Relaxed structures from a DFT study of these cases:
- H2 adsorbed on amorphous SiO2 with 4.1 OH per nm², carrying the product of O-H* + Mo(PhEt)2 → O-Mo(PhEt)(PhEt·H)*
- the reaction Mo(PhEt)(PhEt·H)* + H2 → MoH(PhEt)* + PhEt·H2 on amorphous SiO2 with 4.1 OH per nm², carrying the product of O-H* + Mo(PhEt)2 → O-Mo(PhEt)(PhEt·H)*
- the reaction Mo(PhEt)(PhEt·H)* + H2 → Mo(PhEt·H)(H2)* + PhEt (with the co-reactant's H-H bond parted) on amorphous SiO2 with 4.1 OH per nm², carrying the product of O-H* + Mo(PhEt)2 → O-Mo(PhEt)(PhEt·H)*
- the reaction Mo(PhEt)(PhEt·H)* + H2 → MoH(PhEt)(PhEt·H)* + H* (with that H on an atom that held the fragment) on amorphous SiO2 with 4.1 OH per nm², carrying the product of O-H* + Mo(PhEt)2 → O-Mo(PhEt)(PhEt·H)*

They can include metastable forms and reference structures, such as a clean host or a free molecule. Learned potentials proposed many of the starting structures, and made any amorphous part.

A slab (C16H32MoO60Si29), relaxed in r2SCAN+rVV10 with the first 34 atoms held:
138
Lattice="12.0481 0 0 -0.1842 12.0409 0 0 0 30" pbc="T T F"
H 6.495 8.504 6
H 1.397 2.37 6.221
H 5.891 4.253 6.189
H 11.44 11.547 6.236
O 0.269 11.59 6.618
O 0.771 2.226 6.933
O 8.161 3.645 7.092
H 10.634 4.226 7.212
Si 6.606 3.958 7.436
Si 6.571 8.685 7.449
Si 0.771 0.764 7.654
O 7.192 10.182 7.744
H 2.94 4.14 7.884
Si 9.444 3.98 8.027
O 5.941 2.668 8.148
O 7.549 7.546 8.092
O 5.076 8.57 8.086
O 2.237 0.405 8.21
O 6.488 5.182 8.481
O 9.145 0.083 8.704
O 11.695 0.874 8.784
O 9.067 5.368 8.81
O 3.884 10.753 8.875
O 9.703 2.679 8.951
Si 7.654 6.183 8.968
Si 7.948 10.878 9
Si 3.326 0.06 9.346
Si 10.2 1.178 9.301
Si 4.285 9.267 9.312
O 8.806 9.659 9.647
O 2.968 8.441 9.835
O 6.863 11.426 10.101
O 5.329 9.28 10.562
O 2.308 11.819 10.685
Si 3.031 4.3 9.331
O 3.043 5.896 9.455
O 4.468 1.163 9.658
Si 5.366 2.507 9.659
O 4.398 3.745 9.995
O 1.826 3.604 10.164
O 7.316 6.426 10.532
Si 2.853 7.018 10.571
O 6.554 2.585 10.763
O 10.371 1.102 10.902
Si 9.187 9.474 11.222
O 1.405 6.768 11.26
O 11.754 3.287 11.549
O 10.653 10.033 11.544
O 4.13 7.035 11.587
O 9.059 3.193 11.704
Si 1.321 3.327 11.681
O 9.004 7.957 11.712
Si 7.105 11.496 11.702
Si 10.467 2.386 11.898
Si 4.967 8.402 11.915
O 7.996 0.852 12.046
Si 7.644 2.428 11.951
Si 7.663 7.074 11.965
Si 1.999 0.287 12.14
O 8.142 10.338 12.107
O 1.968 1.923 12.221
O 0.315 11.817 12.398
O 6.408 7.981 12.502
O 1.716 4.588 12.654
Si 1.178 6.134 12.745
O 5.846 11.349 12.705
O 3.992 9.265 12.868
Si 11.368 10.644 12.861
O 7.946 6.016 13.142
O 2.754 11.624 13.268
O 10.683 1.892 13.41
O 7.127 2.809 13.421
O 11.724 6.142 13.356
O 0.153 9.396 13.467
O 1.946 7.241 13.673
H 4.992 2.947 13.827
O 10.277 11.331 13.882
Si 3.369 10.283 13.961
H 5.46 5.36 14.102
Si 1.137 8.482 14.383
H 7.992 10.407 14.42
Si 5.944 11.325 14.356
Si 10.229 0.798 14.506
C 4.434 3.5 14.566
C 4.73 4.873 14.733
Si 8.297 6.328 14.718
O 9.718 7.134 14.744
O 6.204 0.792 14.881
O 8.721 1.204 14.938
Si 7.283 2.004 14.853
Si 11.219 6.555 14.875
O 2.284 9.505 14.89
O 7.134 10.333 14.856
O 4.567 10.723 14.939
H 7.068 8.172 15.156
H 3.428 1.725 15.273
C 3.585 2.783 15.422
O 7.145 7.241 15.404
O 0.169 7.729 15.445
O 8.553 4.971 15.533
H 7.858 4.249 15.725
C 4.036 5.599 15.727
O 11.199 0.831 15.804
H 4.187 6.664 15.834
O 11.272 5.283 15.874
O 6.977 3.059 15.989
H 10.383 4.893 15.964
H 1.702 0.846 16.433
H 11.111 1.577 16.4
C 2.874 3.505 16.424
C 3.043 4.917 16.478
Mo 5.089 3.901 16.794
H 0.856 3.128 16.873
H 2.496 5.467 17.235
C 1.834 2.843 17.285
C 1.945 1.326 17.381
H 2.953 1.018 17.665
H 5.888 7.291 17.657
H 7.534 5.507 17.801
H 1.247 0.936 18.122
H 8.018 3.104 18.135
C 6.785 4.839 18.211
H 4.239 7.059 18.242
H 1.865 3.294 18.283
H 6.139 1.544 18.468
C 5.544 5.386 18.528
C 5.292 6.865 18.467
C 6.004 2.612 18.606
C 7.208 3.499 18.749
C 4.737 3.082 18.919
C 4.501 4.488 18.905
H 3.906 2.41 19.085
H 3.527 4.878 19.168
H 7.583 3.548 19.785
C 5.662 7.529 19.795
H 5.475 8.603 19.754
H 6.718 7.376 20.021
H 5.079 7.114 20.62

A slab (C16H34MoO60Si29), relaxed in r2SCAN+rVV10 with the first 34 atoms held:
140
Lattice="12.0481 0 0 -0.1842 12.0409 0 0 0 30" pbc="T T F"
H 6.495 8.504 6
H 1.397 2.37 6.221
H 5.891 4.253 6.189
H 11.44 11.547 6.236
O 0.269 11.59 6.618
O 0.771 2.226 6.933
O 8.161 3.645 7.092
H 10.634 4.226 7.212
Si 6.606 3.958 7.436
Si 6.571 8.685 7.449
Si 0.771 0.764 7.654
O 7.192 10.182 7.744
H 2.94 4.14 7.884
Si 9.444 3.98 8.027
O 5.941 2.668 8.148
O 7.549 7.546 8.092
O 5.076 8.57 8.086
O 2.237 0.405 8.21
O 6.488 5.182 8.481
O 9.145 0.083 8.704
O 11.695 0.874 8.784
O 9.067 5.368 8.81
O 3.884 10.753 8.875
O 9.703 2.679 8.951
Si 7.654 6.183 8.968
Si 7.948 10.878 9
Si 3.326 0.06 9.346
Si 10.2 1.178 9.301
Si 4.285 9.267 9.312
O 8.806 9.659 9.647
O 2.968 8.441 9.835
O 6.863 11.426 10.101
O 5.329 9.28 10.562
O 2.308 11.819 10.685
Si 3.031 4.3 9.331
O 3.043 5.896 9.455
O 4.468 1.163 9.658
Si 5.366 2.507 9.66
O 4.397 3.745 9.995
O 1.825 3.605 10.163
O 7.315 6.427 10.531
Si 2.853 7.018 10.571
O 6.553 2.585 10.765
O 10.371 1.104 10.902
Si 9.187 9.475 11.222
O 1.406 6.769 11.26
O 11.753 3.289 11.548
O 10.653 10.033 11.544
O 4.13 7.035 11.587
O 9.057 3.193 11.708
Si 1.32 3.328 11.68
O 9.005 7.957 11.711
Si 7.106 11.496 11.702
Si 10.466 2.388 11.898
Si 4.968 8.402 11.914
O 7.997 0.852 12.046
Si 7.642 2.428 11.954
Si 7.664 7.074 11.964
Si 1.999 0.288 12.139
O 8.142 10.338 12.107
O 1.966 1.924 12.22
O 0.316 11.817 12.398
O 6.409 7.981 12.502
O 1.716 4.588 12.654
Si 1.179 6.134 12.746
O 5.847 11.352 12.707
O 3.993 9.265 12.868
Si 11.369 10.644 12.861
O 7.948 6.014 13.138
O 2.755 11.625 13.267
O 10.685 1.893 13.409
O 7.122 2.805 13.425
O 11.726 6.143 13.357
O 0.154 9.396 13.466
O 1.947 7.242 13.673
H 4.968 2.88 13.857
O 10.277 11.33 13.883
Si 3.369 10.284 13.959
H 5.48 5.29 14.062
Si 1.138 8.482 14.383
H 7.995 10.405 14.427
Si 5.947 11.324 14.357
Si 10.232 0.799 14.506
C 4.424 3.463 14.584
C 4.741 4.837 14.708
Si 8.3 6.327 14.714
O 9.719 7.135 14.742
O 6.209 0.788 14.89
O 8.725 1.204 14.938
Si 7.286 2.003 14.858
Si 11.22 6.556 14.875
O 2.285 9.506 14.889
O 7.134 10.327 14.856
O 4.568 10.724 14.938
H 7.071 8.17 15.154
H 3.391 1.727 15.346
O 7.146 7.237 15.4
O 0.17 7.73 15.445
C 3.569 2.786 15.465
O 8.56 4.968 15.527
H 7.865 4.247 15.723
C 4.068 5.604 15.685
O 11.207 0.831 15.8
H 4.24 6.669 15.761
O 11.274 5.285 15.875
O 6.984 3.059 15.994
H 10.384 4.894 15.963
H 11.141 1.588 16.384
C 2.875 3.551 16.448
H 1.645 0.922 16.531
C 3.071 4.96 16.462
Mo 5.101 3.922 16.793
H 0.854 3.238 16.926
H 2.539 5.54 17.208
C 1.827 2.936 17.334
C 1.899 1.42 17.467
H 5.892 7.332 17.619
H 4.717 11.228 17.582
H 2.898 1.092 17.76
H 7.54 5.56 17.774
H 8.038 3.161 18.134
H 1.192 1.066 18.218
C 6.797 4.89 18.193
H 4.239 7.095 18.19
H 1.88 3.408 18.322
H 4.881 11.217 18.308
C 5.291 6.91 18.428
H 6.171 1.598 18.489
C 5.553 5.434 18.506
C 6.03 2.664 18.619
C 7.229 3.56 18.746
C 4.761 3.131 18.932
C 4.516 4.535 18.898
H 3.935 2.455 19.112
H 3.541 4.923 19.159
H 5.454 8.662 19.696
H 7.608 3.625 19.78
C 5.644 7.589 19.753
H 6.698 7.441 19.993
H 5.051 7.182 20.575

A slab (C16H34MoO60Si29), relaxed in r2SCAN+rVV10 with the first 34 atoms held:
140
Lattice="12.0481 0 0 -0.1842 12.0409 0 0 0 30" pbc="T T F"
H 6.495 8.504 6
H 1.397 2.37 6.221
H 5.891 4.253 6.189
H 11.44 11.547 6.236
O 0.269 11.59 6.618
O 0.771 2.226 6.933
O 8.161 3.645 7.092
H 10.634 4.226 7.212
Si 6.606 3.958 7.436
Si 6.571 8.685 7.449
Si 0.771 0.764 7.654
O 7.192 10.182 7.744
H 2.94 4.14 7.884
Si 9.444 3.98 8.027
O 5.941 2.668 8.148
O 7.549 7.546 8.092
O 5.076 8.57 8.086
O 2.237 0.405 8.21
O 6.488 5.182 8.481
O 9.145 0.083 8.704
O 11.695 0.874 8.784
O 9.067 5.368 8.81
O 3.884 10.753 8.875
O 9.703 2.679 8.951
Si 7.654 6.183 8.968
Si 7.948 10.878 9
Si 3.326 0.06 9.346
Si 10.2 1.178 9.301
Si 4.285 9.267 9.312
O 8.806 9.659 9.647
O 2.968 8.441 9.835
O 6.863 11.426 10.101
O 5.329 9.28 10.562
O 2.308 11.819 10.685
Si 3.011 4.292 9.33
O 3.006 5.886 9.474
O 4.471 1.162 9.66
Si 5.364 2.513 9.667
O 4.38 3.742 9.994
O 1.797 3.574 10.133
O 7.304 6.435 10.525
Si 2.845 7.024 10.578
O 6.528 2.61 10.805
O 10.345 1.094 10.903
Si 9.192 9.469 11.216
O 1.4 6.81 11.28
O 11.72 3.272 11.544
O 10.673 10.002 11.503
O 4.131 7.033 11.583
Si 1.287 3.316 11.651
O 8.997 7.956 11.713
Si 7.103 11.488 11.706
O 9.036 3.173 11.786
Si 10.447 2.358 11.921
Si 4.963 8.402 11.915
Si 7.604 2.426 12.01
Si 7.655 7.075 11.959
Si 2.002 0.285 12.136
O 7.967 0.854 12.052
O 8.165 10.349 12.106
O 1.948 1.923 12.21
O 0.324 11.797 12.369
O 6.404 7.981 12.509
O 1.691 4.587 12.602
Si 1.172 6.133 12.745
O 5.858 11.327 12.726
Si 11.415 10.588 12.814
O 3.978 9.267 12.855
O 7.946 5.992 13.109
O 2.757 11.634 13.268
O 10.727 1.824 13.411
O 11.719 6.152 13.352
O 0.229 9.339 13.365
O 7.086 2.759 13.504
H 4.177 3.198 13.564
O 1.966 7.186 13.713
O 10.344 11.242 13.868
Si 3.365 10.286 13.956
Si 1.163 8.462 14.367
H 7.976 10.314 14.427
Si 5.952 11.278 14.378
Si 10.283 0.702 14.487
C 3.929 3.603 14.539
H 5.578 4.986 14.498
Si 8.329 6.247 14.683
O 9.706 7.119 14.73
H 2.147 2.421 14.756
O 8.754 1.047 14.868
Si 7.352 1.898 14.891
Si 11.222 6.576 14.872
O 2.28 9.507 14.882
O 7.119 10.256 14.866
O 4.561 10.7 14.943
O 6.23 0.732 14.95
C 4.754 4.598 15.084
C 2.796 3.163 15.203
H 6.99 7.978 15.201
O 8.678 4.862 15.41
O 7.141 7.055 15.441
O 0.146 7.775 15.424
H 8.036 4.144 15.712
O 11.225 0.756 15.805
H 10.467 4.865 15.94
O 11.324 5.327 15.891
O 7.251 2.903 16.115
C 4.411 5.211 16.302
H 10.983 1.374 16.496
H 4.833 2.238 16.512
C 2.527 3.635 16.488
H 0.542 2.943 16.579
H 4.854 6.156 16.577
C 3.349 4.634 17.039
H 2.02 1.006 17.185
H 5.053 1.89 17.261
C 1.377 3.081 17.27
Mo 5.727 3.561 17.409
H 7.966 5.585 17.728
C 1.733 1.747 17.933
H 6.184 7.211 17.875
H 1.055 3.805 18.021
H 3.042 5.089 17.973
H 8.813 3.272 18.206
C 7.376 4.861 18.278
H 0.884 1.349 18.492
H 2.569 1.873 18.623
H 4.675 6.855 18.722
C 6.169 5.317 18.847
C 5.765 6.762 18.78
C 8.056 3.654 18.896
H 7.178 1.579 18.959
C 6.941 2.636 19.006
C 5.343 4.375 19.521
C 5.699 3.009 19.586
H 8.565 3.878 19.848
H 4.371 4.691 19.885
H 5.018 2.289 20.023
C 6.271 7.522 20.007
H 5.981 8.573 19.959
H 7.36 7.47 20.068
H 5.864 7.097 20.927

A slab (C8H24MoO60Si29), relaxed in r2SCAN+rVV10 with the first 34 atoms held:
122
Lattice="12.0481 0 0 -0.1842 12.0409 0 0 0 30" pbc="T T F"
H 6.495 8.504 6
H 1.397 2.37 6.221
H 5.891 4.253 6.189
H 11.44 11.547 6.236
O 0.269 11.59 6.618
O 0.771 2.226 6.933
O 8.161 3.645 7.092
H 10.634 4.226 7.212
Si 6.606 3.958 7.436
Si 6.571 8.685 7.449
Si 0.771 0.764 7.654
O 7.192 10.182 7.744
H 2.94 4.14 7.884
Si 9.444 3.98 8.027
O 5.941 2.668 8.148
O 7.549 7.546 8.092
O 5.076 8.57 8.086
O 2.237 0.405 8.21
O 6.488 5.182 8.481
O 9.145 0.083 8.704
O 11.695 0.874 8.784
O 9.067 5.368 8.81
O 3.884 10.753 8.875
O 9.703 2.679 8.951
Si 7.654 6.183 8.968
Si 7.948 10.878 9
Si 3.326 0.06 9.346
Si 10.2 1.178 9.301
Si 4.285 9.267 9.312
O 8.806 9.659 9.647
O 2.968 8.441 9.835
O 6.863 11.426 10.101
O 5.329 9.28 10.562
O 2.308 11.819 10.685
Si 3.019 4.298 9.33
O 3.023 5.894 9.458
O 4.47 1.163 9.659
Si 5.363 2.512 9.665
O 4.388 3.746 9.989
O 1.811 3.597 10.155
O 7.311 6.429 10.529
Si 2.852 7.02 10.573
O 6.532 2.604 10.799
O 10.347 1.098 10.903
Si 9.196 9.47 11.216
O 1.408 6.782 11.273
O 11.731 3.283 11.538
O 10.673 10.009 11.512
O 4.136 7.03 11.579
Si 1.299 3.32 11.67
O 9.001 7.956 11.712
Si 7.106 11.486 11.703
O 9.036 3.182 11.758
Si 10.452 2.375 11.905
Si 4.965 8.4 11.913
Si 7.612 2.428 11.995
Si 7.657 7.076 11.962
Si 2.004 0.286 12.139
O 7.966 0.853 12.06
O 8.169 10.35 12.106
O 1.948 1.92 12.216
O 0.323 11.801 12.375
O 6.409 7.987 12.503
O 1.692 4.578 12.646
Si 1.171 6.129 12.747
O 5.858 11.311 12.717
Si 11.412 10.596 12.824
O 3.978 9.259 12.857
O 7.947 6.01 13.13
O 11.712 6.161 13.344
O 2.758 11.622 13.265
O 10.71 1.854 13.401
O 0.217 9.345 13.382
O 7.118 2.763 13.5
O 1.96 7.193 13.706
O 10.338 11.255 13.878
Si 3.363 10.277 13.956
Si 1.158 8.462 14.372
H 7.98 10.289 14.413
Si 5.956 11.252 14.365
Si 10.316 0.725 14.484
Si 8.303 6.306 14.701
O 9.703 7.14 14.739
O 6.259 0.707 14.931
O 8.788 1.064 14.904
Si 7.371 1.871 14.855
Si 11.214 6.578 14.865
O 2.282 9.5 14.886
O 7.124 10.231 14.853
O 4.565 10.692 14.941
H 6.961 8.048 15.204
O 7.129 7.128 15.449
O 0.148 7.764 15.427
O 8.627 4.938 15.486
H 7.984 4.216 15.705
O 11.308 0.797 15.761
H 10.429 4.884 15.943
O 11.3 5.312 15.867
O 7.189 2.896 16.077
H 11.459 1.656 16.161
H 4.745 2.275 16.661
H 5.096 1.691 17.265
Mo 5.983 3.198 17.643
H 8.416 4.858 18.073
H 6.708 6.625 18.171
H 8.991 2.45 18.405
C 7.742 4.191 18.598
H 7.102 0.889 18.938
C 7.002 1.964 19.043
C 8.242 2.839 19.098
C 6.299 6.228 19.105
H 5.219 6.402 19.08
C 6.58 4.752 19.176
C 5.817 2.458 19.706
C 5.659 3.861 19.801
H 5.054 1.79 20.083
H 8.707 2.888 20.095
H 4.715 4.264 20.16
H 6.706 8.036 20.234
H 7.995 6.83 20.317
C 6.913 6.967 20.295
H 6.508 6.595 21.238

A slab (C8H24MoO60Si29), relaxed in r2SCAN+rVV10 with the first 34 atoms held:
122
Lattice="12.0481 0 0 -0.1842 12.0409 0 0 0 30" pbc="T T F"
H 6.495 8.504 6
H 1.397 2.37 6.221
H 5.891 4.253 6.189
H 11.44 11.547 6.236
O 0.269 11.59 6.618
O 0.771 2.226 6.933
O 8.161 3.645 7.092
H 10.634 4.226 7.212
Si 6.606 3.958 7.436
Si 6.571 8.685 7.449
Si 0.771 0.764 7.654
O 7.192 10.182 7.744
H 2.94 4.14 7.884
Si 9.444 3.98 8.027
O 5.941 2.668 8.148
O 7.549 7.546 8.092
O 5.076 8.57 8.086
O 2.237 0.405 8.21
O 6.488 5.182 8.481
O 9.145 0.083 8.704
O 11.695 0.874 8.784
O 9.067 5.368 8.81
O 3.884 10.753 8.875
O 9.703 2.679 8.951
Si 7.654 6.183 8.968
Si 7.948 10.878 9
Si 3.326 0.06 9.346
Si 10.2 1.178 9.301
Si 4.285 9.267 9.312
O 8.806 9.659 9.647
O 2.968 8.441 9.835
O 6.863 11.426 10.101
O 5.329 9.28 10.562
O 2.308 11.819 10.685
Si 3.013 4.296 9.33
O 3.006 5.892 9.46
O 4.471 1.165 9.661
Si 5.364 2.517 9.67
O 4.386 3.751 9.986
O 1.811 3.584 10.155
O 7.313 6.42 10.532
Si 2.847 7.02 10.575
O 6.522 2.622 10.821
O 10.342 1.09 10.902
Si 9.203 9.47 11.213
O 1.408 6.785 11.286
O 11.731 3.271 11.542
O 10.691 9.985 11.5
O 4.138 7.027 11.573
Si 1.3 3.309 11.67
O 8.997 7.958 11.707
Si 7.108 11.484 11.703
O 9.041 3.18 11.761
Si 10.452 2.364 11.907
Si 4.958 8.401 11.91
Si 7.613 2.437 12.008
Si 7.651 7.086 11.959
Si 2.01 0.277 12.143
O 7.948 0.86 12.061
O 8.19 10.365 12.102
O 1.946 1.911 12.221
O 0.333 11.779 12.373
O 6.407 8.002 12.49
O 1.691 4.569 12.643
O 5.863 11.297 12.718
Si 1.175 6.119 12.756
O 3.964 9.254 12.849
Si 11.437 10.559 12.813
O 7.933 6.046 13.156
O 2.764 11.617 13.269
O 10.709 1.83 13.4
O 11.715 6.152 13.353
O 0.244 9.307 13.363
O 7.172 2.77 13.539
O 1.975 7.167 13.72
O 10.368 11.208 13.876
Si 3.364 10.268 13.96
Si 1.175 8.439 14.379
Si 5.954 11.255 14.367
Si 10.342 0.679 14.47
H 8.022 10.394 14.496
Si 8.26 6.463 14.707
O 9.711 7.2 14.729
O 6.246 0.717 14.919
O 8.793 0.95 14.857
Si 7.416 1.818 14.854
Si 11.2 6.586 14.862
O 2.286 9.489 14.892
O 7.139 10.253 14.859
O 4.574 10.671 14.937
H 7.051 8.336 15.145
O 7.132 7.396 15.371
O 0.156 7.749 15.432
H 7.876 4.359 15.588
O 8.464 5.133 15.608
O 11.319 0.776 15.753
O 11.22 5.314 15.861
H 10.328 4.955 15.992
H 11.539 1.644 16.095
O 7.354 2.784 16.14
H 6.627 6.429 17.686
H 5.267 3.29 17.848
Mo 6.919 3.087 17.988
H 6.498 1.511 18.357
H 8.716 5.234 18.382
H 5.116 6.109 18.52
C 6.194 6.222 18.668
C 8.131 4.581 19.027
C 6.758 4.943 19.215
H 6.08 8.326 19.181
H 9.784 3.337 19.583
C 6.483 7.402 19.598
H 7.558 7.534 19.734
C 5.946 4.01 19.912
C 7.85 2.491 19.955
C 8.819 3.645 19.992
H 4.893 4.213 20.049
H 8.198 1.477 20.109
C 6.482 2.759 20.248
H 5.82 1.975 20.586
H 6.036 7.246 20.582
H 9.007 4.061 20.994

A slab (C16H34MoO60Si29), relaxed in r2SCAN+rVV10 with the first 34 atoms held:
140
Lattice="12.0481 0 0 -0.1842 12.0409 0 0 0 30" pbc="T T F"
H 6.495 8.504 6
H 1.397 2.37 6.221
H 5.891 4.253 6.189
H 11.44 11.547 6.236
O 0.269 11.59 6.618
O 0.771 2.226 6.933
O 8.161 3.645 7.092
H 10.634 4.226 7.212
Si 6.606 3.958 7.436
Si 6.571 8.685 7.449
Si 0.771 0.764 7.654
O 7.192 10.182 7.744
H 2.94 4.14 7.884
Si 9.444 3.98 8.027
O 5.941 2.668 8.148
O 7.549 7.546 8.092
O 5.076 8.57 8.086
O 2.237 0.405 8.21
O 6.488 5.182 8.481
O 9.145 0.083 8.704
O 11.695 0.874 8.784
O 9.067 5.368 8.81
O 3.884 10.753 8.875
O 9.703 2.679 8.951
Si 7.654 6.183 8.968
Si 7.948 10.878 9
Si 3.326 0.06 9.346
Si 10.2 1.178 9.301
Si 4.285 9.267 9.312
O 8.806 9.659 9.647
O 2.968 8.441 9.835
O 6.863 11.426 10.101
O 5.329 9.28 10.562
O 2.308 11.819 10.685
Si 3.031 4.3 9.331
O 3.044 5.896 9.454
O 4.468 1.163 9.658
Si 5.366 2.507 9.659
O 4.398 3.745 9.995
O 1.826 3.605 10.164
O 7.316 6.426 10.532
Si 2.853 7.018 10.57
O 6.554 2.585 10.764
O 10.371 1.102 10.902
Si 9.186 9.476 11.223
O 1.404 6.767 11.257
O 11.755 3.286 11.549
O 10.652 10.035 11.547
O 4.129 7.035 11.587
O 9.06 3.193 11.699
Si 1.321 3.327 11.681
O 9.004 7.958 11.711
Si 7.104 11.497 11.702
Si 7.646 2.43 11.949
Si 10.467 2.386 11.898
Si 4.967 8.403 11.915
O 7.996 0.853 12.047
Si 7.663 7.075 11.965
Si 1.998 0.288 12.139
O 8.141 10.338 12.107
O 1.968 1.923 12.22
O 0.314 11.819 12.399
O 6.408 7.98 12.501
O 1.716 4.589 12.654
Si 1.176 6.135 12.743
O 5.844 11.351 12.704
O 3.993 9.265 12.869
Si 11.365 10.648 12.864
O 7.947 6.017 13.142
O 2.753 11.624 13.267
O 10.678 1.895 13.411
O 7.135 2.815 13.42
O 11.724 6.141 13.355
O 0.148 9.4 13.473
O 1.943 7.245 13.668
H 5.007 2.949 13.793
O 10.273 11.336 13.883
Si 3.369 10.284 13.961
H 5.488 5.36 14.054
Si 1.136 8.483 14.383
H 7.994 10.42 14.428
Si 5.942 11.331 14.354
Si 10.226 0.803 14.511
C 4.443 3.511 14.521
C 4.745 4.884 14.68
Si 8.296 6.334 14.717
O 9.719 7.137 14.742
O 6.201 0.799 14.876
O 8.718 1.21 14.945
Si 7.281 2.01 14.854
Si 11.218 6.555 14.874
O 2.284 9.504 14.889
O 7.133 10.341 14.857
O 4.566 10.728 14.938
H 7.071 8.183 15.149
H 3.416 1.748 15.228
C 3.58 2.806 15.371
O 7.146 7.252 15.399
O 0.171 7.726 15.446
O 8.549 4.979 15.539
H 7.854 4.257 15.727
C 4.043 5.623 15.658
O 11.194 0.837 15.807
H 4.201 6.688 15.759
O 11.264 5.282 15.872
O 6.967 3.067 15.987
H 10.37 4.895 15.953
H 1.696 0.875 16.394
H 11.077 1.56 16.427
C 2.858 3.543 16.355
C 3.035 4.954 16.4
H 0.835 3.156 16.737
Mo 5.068 3.928 16.756
H 2.48 5.514 17.144
C 1.796 2.893 17.196
C 1.913 1.381 17.335
H 5.906 7.314 17.608
H 2.915 1.085 17.653
H 10.801 3.274 17.788
H 7.52 5.504 17.798
H 10.315 2.771 18.046
H 1.197 1.006 18.067
H 7.947 3.096 18.144
H 1.784 3.372 18.182
C 6.751 4.852 18.2
H 4.241 7.112 18.155
C 5.285 6.904 18.408
H 6.042 1.57 18.469
C 5.514 5.423 18.487
C 5.923 2.641 18.592
C 7.14 3.507 18.75
C 4.66 3.137 18.881
C 4.448 4.546 18.851
H 3.814 2.481 19.041
H 3.477 4.954 19.093
C 5.632 7.575 19.738
H 5.459 8.651 19.683
H 7.506 3.554 19.79
H 6.682 7.412 19.99
H 5.026 7.175 20.553

A slab (C16H34MoO60Si29), relaxed in r2SCAN+rVV10 with the first 34 atoms held:
140
Lattice="12.0481 0 0 -0.1842 12.0409 0 0 0 30" pbc="T T F"
H 6.495 8.504 6
H 1.397 2.37 6.221
H 5.891 4.253 6.189
H 11.44 11.547 6.236
O 0.269 11.59 6.618
O 0.771 2.226 6.933
O 8.161 3.645 7.092
H 10.634 4.226 7.212
Si 6.606 3.958 7.436
Si 6.571 8.685 7.449
Si 0.771 0.764 7.654
O 7.192 10.182 7.744
H 2.94 4.14 7.884
Si 9.444 3.98 8.027
O 5.941 2.668 8.148
O 7.549 7.546 8.092
O 5.076 8.57 8.086
O 2.237 0.405 8.21
O 6.488 5.182 8.481
O 9.145 0.083 8.704
O 11.695 0.874 8.784
O 9.067 5.368 8.81
O 3.884 10.753 8.875
O 9.703 2.679 8.951
Si 7.654 6.183 8.968
Si 7.948 10.878 9
Si 3.326 0.06 9.346
Si 10.2 1.178 9.301
Si 4.285 9.267 9.312
O 8.806 9.659 9.647
O 2.968 8.441 9.835
O 6.863 11.426 10.101
O 5.329 9.28 10.562
O 2.308 11.819 10.685
Si 3.031 4.3 9.331
O 3.042 5.896 9.456
O 4.468 1.163 9.658
Si 5.366 2.507 9.659
O 4.398 3.745 9.995
O 1.826 3.604 10.163
O 7.314 6.427 10.531
Si 2.853 7.018 10.571
O 6.554 2.586 10.764
O 10.372 1.103 10.902
Si 9.187 9.475 11.222
O 1.407 6.769 11.262
O 10.653 10.032 11.545
O 11.755 3.288 11.55
O 4.13 7.036 11.588
O 9.059 3.193 11.704
Si 1.322 3.327 11.681
O 9.003 7.957 11.711
Si 7.105 11.497 11.702
Si 10.468 2.387 11.898
Si 4.966 8.403 11.915
O 7.997 0.853 12.045
Si 7.644 2.429 11.951
Si 7.661 7.075 11.964
Si 1.999 0.287 12.14
O 8.142 10.338 12.107
O 1.968 1.923 12.221
O 0.316 11.817 12.398
O 6.408 7.982 12.502
O 1.721 4.587 12.654
Si 1.182 6.133 12.748
O 5.847 11.351 12.705
O 3.992 9.266 12.868
Si 11.369 10.643 12.861
O 7.942 6.016 13.14
O 2.754 11.625 13.268
O 10.684 1.893 13.409
O 7.128 2.809 13.422
O 11.73 6.137 13.361
O 0.155 9.395 13.466
O 1.949 7.242 13.675
H 4.991 2.944 13.835
O 10.278 11.33 13.883
Si 3.37 10.285 13.961
H 5.473 5.355 14.096
Si 1.139 8.482 14.384
H 7.994 10.411 14.423
Si 5.945 11.326 14.356
Si 10.231 0.798 14.506
C 4.437 3.503 14.573
C 4.742 4.875 14.732
Si 8.3 6.331 14.714
O 9.721 7.135 14.731
O 6.205 0.793 14.883
O 8.723 1.203 14.937
Si 7.286 2.004 14.854
Si 11.221 6.557 14.877
O 2.285 9.507 14.89
O 7.135 10.334 14.856
O 4.569 10.724 14.939
H 7.067 8.176 15.14
H 3.42 1.738 15.288
C 3.585 2.795 15.433
O 7.154 7.25 15.403
O 0.17 7.731 15.446
O 8.555 4.976 15.533
H 7.861 4.253 15.724
C 4.055 5.61 15.725
O 11.203 0.832 15.801
H 4.213 6.675 15.827
O 11.269 5.29 15.882
O 6.982 3.06 15.99
H 10.378 4.904 15.974
H 11.129 1.587 16.389
C 2.88 3.527 16.433
H 1.69 0.876 16.456
C 3.06 4.938 16.481
Mo 5.099 3.91 16.797
H 0.861 3.165 16.886
H 2.518 5.494 17.238
C 1.836 2.876 17.298
C 1.938 1.359 17.401
H 5.932 7.292 17.648
H 9.123 7.703 17.616
H 2.945 1.045 17.684
H 7.561 5.494 17.8
H 9.648 7.399 18.046
H 1.24 0.977 18.146
H 8.021 3.088 18.136
C 6.805 4.834 18.212
H 4.282 7.081 18.239
H 1.872 3.331 18.294
H 6.127 1.546 18.476
C 5.57 5.395 18.528
C 5.334 6.876 18.462
C 6.003 2.615 18.61
C 7.216 3.491 18.751
C 4.742 3.1 18.924
C 4.518 4.508 18.907
H 3.904 2.436 19.093
H 3.548 4.908 19.17
H 5.54 8.617 19.741
H 7.592 3.538 19.787
C 5.716 7.542 19.786
H 6.772 7.378 20.007
H 5.132 7.136 20.615
